Relaxed structures from a DFT study of an adlayer of CoCp on Co(0001)

They can include metastable forms and reference structures, such as a clean host or a free molecule. Learned potentials proposed many of the starting structures, and made any amorphous part.

A slab (C20Co104H20, net moment 169.4 μB), relaxed in rev-vdW-DF2 with the first 50 atoms held:
144
Lattice="12.3913 0 0 -6.1956 10.7311 0 0 0 25" pbc="T T F"
Co 0 1.431 6
Co 2.478 1.431 6
Co 4.956 1.431 6
Co 7.435 1.431 6
Co 9.913 1.431 6
Co -1.239 3.577 6
Co 1.239 3.577 6
Co 3.717 3.577 6
Co 6.196 3.577 6
Co 8.674 3.577 6
Co -2.478 5.723 6
Co 0 5.723 6
Co 2.478 5.723 6
Co 4.957 5.723 6
Co 7.435 5.723 6
Co -3.717 7.87 6
Co -1.239 7.87 6
Co 1.239 7.87 6
Co 3.717 7.87 6
Co 6.196 7.87 6
Co -4.957 10.016 6
Co -2.478 10.016 6
Co 0 10.016 6
Co 2.478 10.016 6
Co 4.957 10.016 6
Co 1.239 0.715 8.001
Co 3.717 0.715 8.001
Co 6.196 0.715 8.001
Co 8.674 0.715 8.001
Co 11.152 0.715 8.001
Co 0 2.862 8.001
Co 2.478 2.862 8.001
Co 4.957 2.862 8.001
Co 7.435 2.862 8.001
Co 9.913 2.862 8.001
Co -1.239 5.008 8.001
Co 1.239 5.008 8.001
Co 3.717 5.008 8.001
Co 6.196 5.008 8.001
Co 8.674 5.008 8.001
Co -2.478 7.154 8.001
Co 0 7.154 8.001
Co 2.478 7.154 8.001
Co 4.957 7.154 8.001
Co 7.435 7.154 8.001
Co -3.717 9.3 8.001
Co -1.239 9.3 8.001
Co 1.239 9.3 8.001
Co 3.717 9.3 8.001
Co 6.196 9.3 8.001
Co -0.006 1.423 10.021
Co 2.489 1.437 10.031
Co 7.442 1.425 10.02
Co 9.916 1.418 10.007
Co -1.237 3.586 10.03
Co 1.253 3.57 10.034
Co -2.468 5.716 10.038
Co -0.008 5.712 10.036
Co 2.485 5.709 10.05
Co 4.918 5.716 10.005
Co 7.432 5.723 10.006
Co -3.727 7.867 10.023
Co -1.245 7.877 10.03
Co 3.708 7.876 10.022
Co 6.198 7.861 10.015
Co -2.475 10.021 10.033
Co -0.013 10.014 10.015
Co 2.484 10.008 10.012
Co 4.953 10.018 10.03
Co 4.962 1.453 10.066
Co 3.746 3.583 10.099
Co 6.195 3.563 10.07
Co 8.675 3.581 10.066
Co 1.23 7.858 10.081
Co -4.954 10.018 10.083
Co 0.001 2.868 11.944
Co 6.173 5.098 11.921
Co 4.936 7.161 11.943
Co 3.722 0.672 11.968
Co 6.215 0.716 11.951
Co 8.706 0.708 11.953
Co 11.181 0.689 11.989
Co 1.244 0.774 12.011
Co 7.509 2.796 12.045
Co 9.974 2.79 11.975
Co 2.462 2.881 12.001
Co 1.193 5.034 11.96
Co 8.636 5.097 12.018
Co -2.486 7.148 11.96
Co -0.074 7.097 12.034
Co 2.499 7.134 12.024
Co 7.424 7.191 11.991
Co -3.653 9.268 12.014
Co -1.203 9.278 11.996
Co 3.692 9.287 11.981
Co 6.12 9.257 11.998
Co 1.243 9.383 11.973
Co -1.31 4.975 12.052
Co 3.744 5.021 12.102
Co 4.988 2.808 12.157
Co 1.163 7.992 13.729
Co -4.999 9.992 13.721
C 3.496 3.429 13.803
Co 9.293 3.899 13.848
Co 6.921 4.17 13.789
H 2.411 3.114 13.863
C 4.533 2.489 14.206
C 3.904 4.761 14.227
H 4.318 1.435 14.395
H 3.194 5.554 14.464
H -0.486 4.642 14.834
H -1.168 2.023 14.91
C 5.167 4.618 14.943
C 5.528 3.231 14.962
H 2.528 10.16 15.079
C 10.586 2.854 15.199
C -1.444 4.239 15.156
H 6.059 7.897 15.182
H -3.631 7.957 15.226
H -0.17 10.094 15.207
C 6.675 8.781 15.331
C 0.495 9.245 15.348
C 1.92 9.281 15.283
C -4.288 8.811 15.357
H 3.452 7.657 15.507
C 2.406 7.954 15.492
C 6.203 10.118 15.5
C -3.881 10.166 15.543
H 5.159 10.422 15.515
C 1.142 0.245 15.627
C -2.566 5.002 15.594
H 5.535 5.38 15.634
C 0.098 7.896 15.594
H -2.854 10.516 15.609
H 6.202 2.746 15.673
C 9.239 2.763 15.657
H -2.615 6.083 15.675
C 1.28 7.099 15.687
H -0.922 7.54 15.697
H 1.119 1.322 15.776
H 8.67 1.846 15.796
C 8.764 4.094 15.901
H 1.314 6.03 15.882
H 7.811 4.368 16.351

A slab (C25Co105H25, net moment 170.7 μB), relaxed in rev-vdW-DF2 with the first 50 atoms held:
155
Lattice="12.3913 0 0 -6.1956 10.7311 0 0 0 25" pbc="T T F"
Co 0 1.431 6
Co 2.478 1.431 6
Co 4.956 1.431 6
Co 7.435 1.431 6
Co 9.913 1.431 6
Co -1.239 3.577 6
Co 1.239 3.577 6
Co 3.717 3.577 6
Co 6.196 3.577 6
Co 8.674 3.577 6
Co -2.478 5.723 6
Co 0 5.723 6
Co 2.478 5.723 6
Co 4.957 5.723 6
Co 7.435 5.723 6
Co -3.717 7.87 6
Co -1.239 7.87 6
Co 1.239 7.87 6
Co 3.717 7.87 6
Co 6.196 7.87 6
Co -4.957 10.016 6
Co -2.478 10.016 6
Co 0 10.016 6
Co 2.478 10.016 6
Co 4.957 10.016 6
Co 1.239 0.715 8.001
Co 3.717 0.715 8.001
Co 6.196 0.715 8.001
Co 8.674 0.715 8.001
Co 11.152 0.715 8.001
Co 0 2.862 8.001
Co 2.478 2.862 8.001
Co 4.957 2.862 8.001
Co 7.435 2.862 8.001
Co 9.913 2.862 8.001
Co -1.239 5.008 8.001
Co 1.239 5.008 8.001
Co 3.717 5.008 8.001
Co 6.196 5.008 8.001
Co 8.674 5.008 8.001
Co -2.478 7.154 8.001
Co 0 7.154 8.001
Co 2.478 7.154 8.001
Co 4.957 7.154 8.001
Co 7.435 7.154 8.001
Co -3.717 9.3 8.001
Co -1.239 9.3 8.001
Co 1.239 9.3 8.001
Co 3.717 9.3 8.001
Co 6.196 9.3 8.001
Co 2.453 1.44 10.046
Co 4.982 1.438 9.993
Co -1.222 3.567 10.04
Co 1.241 3.566 10.04
Co 3.7 3.57 10.015
Co 6.223 3.578 9.986
Co 8.688 3.573 10.036
Co -2.47 5.725 10.039
Co 2.475 5.736 10.01
Co 4.962 5.726 10.011
Co -3.704 7.85 10.012
Co -1.249 7.87 10.04
Co 1.246 7.878 10.024
Co 3.72 7.853 10.027
Co 6.194 7.865 10.02
Co -4.956 10.019 10.037
Co -2.481 9.991 10.002
Co 4.947 10.013 10.041
Co 0.007 1.416 10.055
Co 7.421 1.427 10.059
Co 9.912 1.424 10.055
Co -0.001 5.724 10.073
Co 7.452 5.717 10.078
Co -0.015 10.032 10.087
Co 2.482 10.024 10.052
Co 3.737 0.702 11.863
Co 4.975 2.936 11.911
Co 3.715 5.02 11.931
Co 11.149 0.702 12.02
Co 8.646 0.755 12.028
Co 0.031 2.838 12.002
Co 9.927 2.843 11.983
Co 7.45 2.913 11.985
Co -1.256 4.972 12.024
Co 1.292 5 11.981
Co 6.148 4.981 11.98
Co -2.484 7.123 12.02
Co 2.454 7.131 12
Co 4.97 7.131 11.983
Co 0.003 7.238 11.986
Co 7.436 7.214 11.996
Co 3.714 9.212 11.997
Co -3.751 9.254 11.966
Co -1.284 9.286 12.033
Co 1.257 9.317 11.975
Co 6.17 9.3 11.968
Co 1.286 0.66 12.095
Co 6.16 0.784 12.126
Co 2.545 2.851 12.085
Co 8.712 4.98 12.059
H 6.799 0.449 13.714
C 1.237 2.141 13.669
Co 0.07 5.813 13.737
Co 4.322 1.856 13.834
Co 7.325 5.762 13.759
Co -3.027 10.432 13.845
Co 3.658 10.577 13.794
H 0.246 2.664 13.856
H -0.788 9.051 14.147
C 5.771 0.533 14.252
C 1.297 0.778 14.297
C 2.408 2.878 14.266
H 2.405 3.967 14.327
H 0.398 0.172 14.377
C -1.116 9.997 14.619
H 4.891 7.072 14.665
C 5.781 6.571 15.044
H 5.144 4.421 15.133
H -1.856 7.365 15.128
H 7.269 8.25 15.238
C 2.291 0.793 15.343
C 2.953 2.088 15.337
H -2.062 4.673 15.297
C 5.915 5.171 15.291
C -1.039 6.677 15.327
C 7.031 7.194 15.349
C 5.782 1.345 15.447
H 8.636 1.881 15.439
C -1.149 5.253 15.407
C 9.175 0.941 15.517
C 0.336 7.024 15.488
H 0.75 8.027 15.473
C 10.595 0.795 15.584
H 11.32 1.604 15.595
H 6.33 2.28 15.55
C 0.157 4.73 15.636
C 3.457 9.418 15.637
H 1.342 10.143 15.554
C 2.402 10.37 15.557
C 1.075 5.817 15.672
H 3.339 8.339 15.688
C 4.689 10.131 15.665
H 0.412 3.683 15.768
C 7.242 4.936 15.765
H 2.15 5.746 15.829
C 7.924 6.184 15.808
H 5.673 9.679 15.752
C -1.334 10.06 16.047
H 7.662 3.978 16.064
H 2.233 0.16 16.23
H 3.424 2.524 16.217
H -3.452 6.339 16.155
C 5.274 0.566 16.526
H -1.767 9.261 16.648
H 5.189 0.904 17.558

A slab (C25Co105H25, net moment 170.1 μB), relaxed in rev-vdW-DF2 with the first 50 atoms held:
155
Lattice="12.3913 0 0 -6.1956 10.7311 0 0 0 25" pbc="T T F"
Co 0 1.431 6
Co 2.478 1.431 6
Co 4.956 1.431 6
Co 7.435 1.431 6
Co 9.913 1.431 6
Co -1.239 3.577 6
Co 1.239 3.577 6
Co 3.717 3.577 6
Co 6.196 3.577 6
Co 8.674 3.577 6
Co -2.478 5.723 6
Co 0 5.723 6
Co 2.478 5.723 6
Co 4.957 5.723 6
Co 7.435 5.723 6
Co -3.717 7.87 6
Co -1.239 7.87 6
Co 1.239 7.87 6
Co 3.717 7.87 6
Co 6.196 7.87 6
Co -4.957 10.016 6
Co -2.478 10.016 6
Co 0 10.016 6
Co 2.478 10.016 6
Co 4.957 10.016 6
Co 1.239 0.715 8.001
Co 3.717 0.715 8.001
Co 6.196 0.715 8.001
Co 8.674 0.715 8.001
Co 11.152 0.715 8.001
Co 0 2.862 8.001
Co 2.478 2.862 8.001
Co 4.957 2.862 8.001
Co 7.435 2.862 8.001
Co 9.913 2.862 8.001
Co -1.239 5.008 8.001
Co 1.239 5.008 8.001
Co 3.717 5.008 8.001
Co 6.196 5.008 8.001
Co 8.674 5.008 8.001
Co -2.478 7.154 8.001
Co 0 7.154 8.001
Co 2.478 7.154 8.001
Co 4.957 7.154 8.001
Co 7.435 7.154 8.001
Co -3.717 9.3 8.001
Co -1.239 9.3 8.001
Co 1.239 9.3 8.001
Co 3.717 9.3 8.001
Co 6.196 9.3 8.001
Co 2.456 1.442 10.036
Co 4.979 1.435 9.999
Co 7.429 1.425 10.05
Co 9.917 1.424 10.049
Co -1.22 3.568 10.036
Co 1.246 3.571 10.044
Co 3.708 3.574 10.01
Co 6.223 3.574 9.983
Co 8.69 3.573 10.035
Co -2.47 5.722 10.03
Co 2.474 5.741 10.009
Co 4.96 5.733 10.001
Co -3.711 7.848 10.014
Co 1.243 7.883 10.039
Co 3.719 7.862 10.033
Co 6.197 7.865 10.027
Co -4.957 10.018 10.035
Co -2.478 9.989 10.009
Co 4.944 10.014 10.048
Co 0.01 1.421 10.053
Co -0.002 5.725 10.079
Co 7.451 5.718 10.077
Co -1.245 7.876 10.052
Co -0.02 10.023 10.078
Co 2.475 10.018 10.064
Co 3.717 0.72 11.873
Co 4.979 2.917 11.906
Co 3.714 5.025 11.923
Co -3.758 9.247 11.947
Co 11.161 0.712 12.018
Co 8.677 0.764 12.016
Co 9.932 2.844 11.985
Co 0.041 2.852 12.002
Co 7.451 2.909 11.976
Co -1.268 4.968 12.029
Co 1.298 5.011 11.994
Co 6.13 4.974 11.958
Co -2.488 7.117 11.991
Co 2.456 7.144 11.995
Co 4.963 7.137 11.977
Co -0.007 7.186 12.008
Co 7.429 7.194 12.024
Co 3.706 9.23 12.019
Co 1.223 9.331 12.018
Co 6.168 9.298 11.973
Co 1.298 0.658 12.07
Co 6.161 0.785 12.069
Co 2.567 2.851 12.065
Co 8.714 4.977 12.056
Co -1.305 9.315 12.076
C 1.279 2.16 13.628
C 0.001 10.058 13.636
H 0.309 2.707 13.849
Co 0.033 5.7 13.789
Co 7.297 5.654 13.753
Co 3.726 10.623 13.831
Co 4.365 1.796 13.895
H 0.957 9.488 13.864
Co -3.056 10.407 13.911
C 6.201 0.713 14.243
C 1.298 0.789 14.246
C 2.477 2.857 14.232
H 0.382 0.209 14.294
H 7.13 1.282 14.306
H 2.494 3.946 14.306
H -1.242 8.307 14.297
C -1.198 9.39 14.254
H 5.342 7.496 14.833
H 4.701 4.872 14.852
C 5.659 5.297 15.142
C 5.997 6.684 15.14
C 5.26 0.743 15.333
C 2.247 0.771 15.324
C 2.985 2.053 15.312
C -1.676 10.195 15.343
H -1.88 4.194 15.391
H -2.065 6.882 15.389
C -1.056 4.891 15.512
C -1.144 6.315 15.502
C 10.775 0.783 15.625
H -0.875 1.577 15.609
C 6.808 4.567 15.568
C 0.175 6.841 15.649
C 7.354 6.808 15.567
H 5.817 9.635 15.641
C 4.84 10.112 15.645
C 9.361 0.964 15.668
H 8.845 1.922 15.675
H 6.873 3.485 15.663
C 0.31 4.545 15.695
H 7.907 7.741 15.664
H 0.451 7.89 15.694
H 3.445 8.352 15.727
C 3.591 9.429 15.695
C 2.563 10.408 15.726
H 0.704 3.538 15.789
C 7.851 5.498 15.842
C 1.074 5.74 15.757
H 1.499 10.209 15.804
H 2.153 5.809 15.887
H 2.078 0.203 16.244
H 5.433 1.325 16.244
H 3.398 2.498 16.223
H 8.836 5.256 16.225
H -2.087 9.764 16.262

A slab (C25Co105H25, net moment 168.1 μB), relaxed in rev-vdW-DF2 with the first 50 atoms held:
155
Lattice="12.3913 0 0 -6.1956 10.7311 0 0 0 25" pbc="T T F"
Co 0 1.431 6
Co 2.478 1.431 6
Co 4.956 1.431 6
Co 7.435 1.431 6
Co 9.913 1.431 6
Co -1.239 3.577 6
Co 1.239 3.577 6
Co 3.717 3.577 6
Co 6.196 3.577 6
Co 8.674 3.577 6
Co -2.478 5.723 6
Co 0 5.723 6
Co 2.478 5.723 6
Co 4.957 5.723 6
Co 7.435 5.723 6
Co -3.717 7.87 6
Co -1.239 7.87 6
Co 1.239 7.87 6
Co 3.717 7.87 6
Co 6.196 7.87 6
Co -4.957 10.016 6
Co -2.478 10.016 6
Co 0 10.016 6
Co 2.478 10.016 6
Co 4.957 10.016 6
Co 1.239 0.715 8.001
Co 3.717 0.715 8.001
Co 6.196 0.715 8.001
Co 8.674 0.715 8.001
Co 11.152 0.715 8.001
Co 0 2.862 8.001
Co 2.478 2.862 8.001
Co 4.957 2.862 8.001
Co 7.435 2.862 8.001
Co 9.913 2.862 8.001
Co -1.239 5.008 8.001
Co 1.239 5.008 8.001
Co 3.717 5.008 8.001
Co 6.196 5.008 8.001
Co 8.674 5.008 8.001
Co -2.478 7.154 8.001
Co 0 7.154 8.001
Co 2.478 7.154 8.001
Co 4.957 7.154 8.001
Co 7.435 7.154 8.001
Co -3.717 9.3 8.001
Co -1.239 9.3 8.001
Co 1.239 9.3 8.001
Co 3.717 9.3 8.001
Co 6.196 9.3 8.001
Co 0.005 1.418 10.039
Co 4.956 1.44 10.016
Co 9.904 1.43 10.043
Co -1.227 3.571 9.986
Co 1.261 3.57 10.038
Co 8.655 3.568 10.036
Co -2.475 5.705 9.993
Co 0.006 5.733 10.013
Co 2.492 5.723 10.021
Co 4.955 5.717 10.013
Co 7.442 5.736 10.028
Co -3.709 7.863 10.015
Co -1.241 7.884 10.037
Co 1.243 7.879 10.025
Co 6.209 7.877 10.027
Co -4.964 10.032 10.027
Co -2.472 10.018 10.039
Co 2.475 10.017 10.036
Co 4.951 10.009 10.037
Co 2.466 1.44 10.093
Co 7.445 1.443 10.078
Co 3.711 3.569 10.068
Co 6.216 3.563 10.054
Co 3.722 7.874 10.089
Co -0.009 10.01 10.052
Co 6.193 0.684 11.946
Co -0.003 2.879 11.929
Co -1.217 5.019 11.924
Co 1.234 5.039 11.931
Co 6.228 5.029 11.925
Co -2.465 7.096 11.95
Co -3.771 9.294 11.948
Co 3.745 0.736 12.007
Co 11.089 0.725 11.968
Co 4.962 2.873 11.984
Co 9.943 2.928 11.951
Co 3.719 5.042 11.976
Co 8.67 5.005 11.966
Co 2.42 7.133 12.013
Co 5.037 7.121 12.001
Co -0.018 7.171 11.965
Co 7.473 7.166 12.009
Co 1.243 9.292 11.983
Co 6.159 9.284 11.973
Co 1.23 0.678 12.089
Co 8.675 0.707 12.053
Co 2.507 2.877 12.149
Co -1.279 9.283 12.079
Co 3.704 9.324 12.07
Co 7.43 2.816 12.246
H 8.766 3.539 13.21
C 0.934 2.234 13.618
C 6.118 2.467 13.678
H -0.062 2.812 13.689
Co 3.747 7.724 13.77
Co -2.789 8.297 13.876
Co -3.412 10.552 13.89
Co 9.238 2.139 13.974
H 6.128 0.234 14.164
H -0.103 0.288 14.163
C 0.832 0.855 14.183
Co 3.971 2.094 14.222
H 5.628 4.589 14.262
C 2.022 2.913 14.395
C 5.842 1.251 14.453
C 5.582 3.531 14.517
H 1.958 3.993 14.541
H -1.279 5.941 14.712
H 3.584 5.098 14.969
H 8.431 5.929 15.068
C -1.875 6.766 15.097
C 3.667 6.143 15.244
H 4.311 10.676 15.174
C 1.723 0.756 15.314
H 5.893 6.483 15.316
C -3.292 6.759 15.292
C 10.03 0.888 15.414
H 1.522 6.778 15.398
C 4.883 6.872 15.417
H -0.347 8.38 15.418
C 2.405 2.027 15.477
C 10.665 2.165 15.534
H -0.663 2.362 15.473
C 2.577 7.036 15.462
C -1.383 8.053 15.463
H 7.874 0.299 15.633
C 8.634 1.071 15.652
C 5.259 1.583 15.707
C 5.084 3.005 15.734
C 4.539 8.214 15.746
C 9.663 3.13 15.812
C -3.679 8.035 15.794
C 3.117 8.315 15.776
C 8.41 2.458 15.891
H 9.825 4.197 15.937
C -2.498 8.843 15.896
H 5.247 9.011 15.957
H 2.546 9.205 16.015
H 1.556 0.06 16.141
H 7.456 2.933 16.08
H -4.69 8.335 16.06
H -2.44 9.843 16.318
H 5.028 0.893 16.516
H 2.703 2.381 16.465
H 4.66 3.588 16.55

A slab (C25Co105H25, net moment 170.1 μB), relaxed in rev-vdW-DF2 with the first 50 atoms held:
155
Lattice="12.3913 0 0 -6.1956 10.7311 0 0 0 25" pbc="T T F"
Co 0 1.431 6
Co 2.478 1.431 6
Co 4.956 1.431 6
Co 7.435 1.431 6
Co 9.913 1.431 6
Co -1.239 3.577 6
Co 1.239 3.577 6
Co 3.717 3.577 6
Co 6.196 3.577 6
Co 8.674 3.577 6
Co -2.478 5.723 6
Co 0 5.723 6
Co 2.478 5.723 6
Co 4.957 5.723 6
Co 7.435 5.723 6
Co -3.717 7.87 6
Co -1.239 7.87 6
Co 1.239 7.87 6
Co 3.717 7.87 6
Co 6.196 7.87 6
Co -4.957 10.016 6
Co -2.478 10.016 6
Co 0 10.016 6
Co 2.478 10.016 6
Co 4.957 10.016 6
Co 1.239 0.715 8.001
Co 3.717 0.715 8.001
Co 6.196 0.715 8.001
Co 8.674 0.715 8.001
Co 11.152 0.715 8.001
Co 0 2.862 8.001
Co 2.478 2.862 8.001
Co 4.957 2.862 8.001
Co 7.435 2.862 8.001
Co 9.913 2.862 8.001
Co -1.239 5.008 8.001
Co 1.239 5.008 8.001
Co 3.717 5.008 8.001
Co 6.196 5.008 8.001
Co 8.674 5.008 8.001
Co -2.478 7.154 8.001
Co 0 7.154 8.001
Co 2.478 7.154 8.001
Co 4.957 7.154 8.001
Co 7.435 7.154 8.001
Co -3.717 9.3 8.001
Co -1.239 9.3 8.001
Co 1.239 9.3 8.001
Co 3.717 9.3 8.001
Co 6.196 9.3 8.001
Co 2.456 1.442 10.037
Co 4.979 1.436 9.999
Co 7.429 1.425 10.049
Co 9.918 1.424 10.048
Co -1.22 3.567 10.036
Co 1.246 3.571 10.044
Co 3.707 3.574 10.011
Co 6.223 3.575 9.982
Co 8.69 3.573 10.035
Co -2.47 5.723 10.03
Co 2.473 5.741 10.01
Co 4.96 5.733 10.002
Co -3.711 7.848 10.014
Co 1.243 7.884 10.039
Co 3.719 7.861 10.033
Co 6.196 7.864 10.027
Co -4.957 10.018 10.034
Co -2.478 9.99 10.009
Co 4.944 10.014 10.047
Co 0.01 1.421 10.053
Co -0.002 5.725 10.079
Co 7.451 5.718 10.077
Co -1.245 7.877 10.052
Co -0.019 10.023 10.078
Co 2.475 10.017 10.063
Co 3.717 0.72 11.873
Co 4.978 2.918 11.906
Co 3.713 5.025 11.923
Co -3.756 9.248 11.947
Co 11.161 0.712 12.019
Co 8.677 0.765 12.015
Co 9.931 2.844 11.985
Co 0.041 2.852 12.003
Co 7.451 2.909 11.974
Co -1.269 4.968 12.028
Co 1.297 5.012 11.994
Co 6.13 4.973 11.958
Co -2.487 7.117 11.992
Co 2.456 7.144 11.994
Co 4.964 7.136 11.979
Co -0.007 7.186 12.008
Co 7.431 7.195 12.023
Co 3.707 9.23 12.018
Co 1.224 9.332 12.018
Co 6.169 9.298 11.973
Co 1.299 0.658 12.07
Co 6.161 0.787 12.068
Co 2.566 2.851 12.066
Co 8.713 4.977 12.057
Co -1.303 9.315 12.077
C 1.277 2.154 13.629
C 0.006 10.067 13.635
H 0.304 2.698 13.85
Co 0.028 5.698 13.788
Co 7.295 5.66 13.754
Co 3.721 10.621 13.83
Co 4.364 1.798 13.895
H 0.964 9.499 13.863
Co -3.051 10.406 13.911
C 6.204 0.721 14.242
C 1.299 0.783 14.245
C 2.472 2.854 14.233
H 0.385 0.199 14.294
H 7.131 1.293 14.306
H 2.486 3.943 14.307
H -1.23 8.312 14.297
C -1.19 9.395 14.254
H 5.229 7.397 14.804
H 4.754 4.738 14.867
C 5.933 6.632 15.123
C 5.683 5.227 15.151
C 5.263 0.749 15.333
C 2.248 0.767 15.324
C 2.982 2.051 15.313
C -1.67 10.199 15.344
H -1.9 4.225 15.408
H -2.042 6.916 15.4
C -1.064 4.91 15.521
C -1.13 6.335 15.508
C 7.281 6.849 15.546
C 10.786 0.762 15.625
H -0.855 1.546 15.611
C 6.875 4.578 15.59
C 0.198 6.841 15.643
H 7.777 7.814 15.625
H 5.804 9.597 15.622
C 4.833 10.087 15.635
C 9.375 0.961 15.674
H 8.872 1.925 15.687
H 7.007 3.505 15.708
C 0.298 4.543 15.693
C 1.081 5.728 15.748
H 0.489 7.887 15.682
H 3.415 8.345 15.717
C 3.576 9.42 15.689
C 2.56 10.412 15.729
H 0.677 3.531 15.786
C 7.857 5.578 15.846
H 1.495 10.227 15.812
H 2.161 5.78 15.87
H 2.081 0.198 16.244
H 5.434 1.332 16.243
H 3.394 2.496 16.225
H 8.854 5.403 16.233
H -2.08 9.767 16.262

A slab (C30Co106H30, net moment 170.2 μB), relaxed in rev-vdW-DF2 with the first 50 atoms held:
166
Lattice="12.3913 0 0 -6.1956 10.7311 0 0 0 25" pbc="T T F"
Co 0 1.431 6
Co 2.478 1.431 6
Co 4.956 1.431 6
Co 7.435 1.431 6
Co 9.913 1.431 6
Co -1.239 3.577 6
Co 1.239 3.577 6
Co 3.717 3.577 6
Co 6.196 3.577 6
Co 8.674 3.577 6
Co -2.478 5.723 6
Co 0 5.723 6
Co 2.478 5.723 6
Co 4.957 5.723 6
Co 7.435 5.723 6
Co -3.717 7.87 6
Co -1.239 7.87 6
Co 1.239 7.87 6
Co 3.717 7.87 6
Co 6.196 7.87 6
Co -4.957 10.016 6
Co -2.478 10.016 6
Co 0 10.016 6
Co 2.478 10.016 6
Co 4.957 10.016 6
Co 1.239 0.715 8.001
Co 3.717 0.715 8.001
Co 6.196 0.715 8.001
Co 8.674 0.715 8.001
Co 11.152 0.715 8.001
Co 0 2.862 8.001
Co 2.478 2.862 8.001
Co 4.957 2.862 8.001
Co 7.435 2.862 8.001
Co 9.913 2.862 8.001
Co -1.239 5.008 8.001
Co 1.239 5.008 8.001
Co 3.717 5.008 8.001
Co 6.196 5.008 8.001
Co 8.674 5.008 8.001
Co -2.478 7.154 8.001
Co 0 7.154 8.001
Co 2.478 7.154 8.001
Co 4.957 7.154 8.001
Co 7.435 7.154 8.001
Co -3.717 9.3 8.001
Co -1.239 9.3 8.001
Co 1.239 9.3 8.001
Co 3.717 9.3 8.001
Co 6.196 9.3 8.001
Co -0.004 1.413 10.027
Co 7.446 1.428 10.023
Co -1.244 3.568 9.986
Co 1.252 3.557 10.02
Co 6.187 3.565 10.047
Co 8.671 3.573 10.008
Co -2.48 5.723 10.002
Co 0 5.717 9.977
Co 2.496 5.708 10
Co 4.94 5.725 10.013
Co 7.437 5.749 10.038
Co -3.724 7.855 10.044
Co -1.249 7.885 10.027
Co 1.237 7.881 9.979
Co 6.221 7.867 10.046
Co -4.961 10.037 10.019
Co -2.452 10.005 10.045
Co 2.488 10.021 10.039
Co 4.941 10.007 10.042
Co 2.468 1.439 10.073
Co 9.91 1.432 10.073
Co 4.961 1.456 10.061
Co 3.721 3.558 10.113
Co 3.723 7.879 10.081
Co -0.015 10.028 10.068
Co -0.033 2.865 11.915
Co -1.24 5 11.899
Co 1.235 5.004 11.893
Co 6.194 5.042 11.895
Co 8.688 5.023 11.929
Co 0.015 7.107 11.902
Co 2.417 7.128 11.942
Co -3.748 9.338 11.939
Co 1.272 9.316 11.93
Co 6.171 9.309 11.944
Co 3.712 0.702 11.984
Co 6.201 0.719 12.001
Co 11.103 0.698 12.019
Co 7.47 2.865 11.966
Co 9.923 2.927 12.012
Co 3.701 5.062 12.004
Co -2.455 7.125 11.988
Co 4.978 7.155 12.007
Co 1.225 0.702 12.089
Co 8.684 0.697 12.059
Co 2.472 2.881 12.119
Co 3.713 9.308 12.13
Co 4.958 2.899 12.188
Co 7.46 7.177 12.157
Co -1.207 9.254 12.207
C 0.81 2.253 13.63
H -0.234 2.76 13.642
H 0.321 7 13.588
C 6.447 2.635 13.704
H 7.53 3.055 13.689
H 6.51 6.945 13.665
C -0.55 7.767 13.688
Co 3.586 7.553 13.81
Co 9.72 1.697 13.942
Co 4.923 0.102 13.992
Co -3.343 8.208 13.952
Co -3.588 10.57 13.961
H 5.552 4.671 14.11
H 0.973 9.335 14.102
H -0.171 0.312 14.199
C 0.762 0.884 14.216
Co 3.623 2.066 14.157
C 5.465 3.583 14.224
C -0.096 9.083 14.182
C 1.8 3.006 14.432
C 7.39 7.138 14.382
C 6.318 1.392 14.526
H 1.728 4.094 14.484
C -1.615 7.313 14.595
H 7.218 0.806 14.71
H -1.851 6.256 14.715
H 8.107 5.059 14.809
H 6.664 9.156 15.03
H 3.237 5.013 15.186
C 7.871 6.048 15.197
H 1.142 6.703 15.34
C 7.251 8.278 15.281
C 1.626 0.865 15.384
C 4.829 3.016 15.383
C 3.291 6.072 15.397
C 2.189 6.971 15.444
C -0.881 9.408 15.358
C 5.301 1.662 15.531
C 2.206 2.184 15.548
H -2.301 4.391 15.475
C 10.007 3.323 15.647
C -1.84 8.327 15.563
H 5.479 6.385 15.748
C 4.481 6.802 15.665
C 2.703 8.267 15.726
C -1.305 2.424 15.807
C 8.801 2.59 15.812
H -0.256 2.698 15.8
H 7.799 3.008 15.836
H 2.121 9.173 15.842
C 4.113 8.163 15.862
C 10.562 1.128 16.025
C 9.143 1.227 16.041
H 4.788 8.973 16.105
H 1.515 0.164 16.216
H 11.143 0.232 16.216
H 4.396 3.607 16.19
H -0.466 9.928 16.227
H 8.454 0.428 16.295
H 5.174 1.119 16.466
H 2.545 2.559 16.515
C 7.981 6.487 16.521
H -2.368 8.179 16.501
C 7.583 7.844 16.582
H 8.334 5.889 17.361
H -4.85 8.452 17.486
